Relaxed crystal structures

PbTe (Fm-3m), relaxed in LAK:
{"group": "Fm-3m", "cell": {"a": 6.712}, "sites": [["Pb", "4a", 0, 0, 0], ["Te", "4b", 0.5, 0.5, 0.5]]}
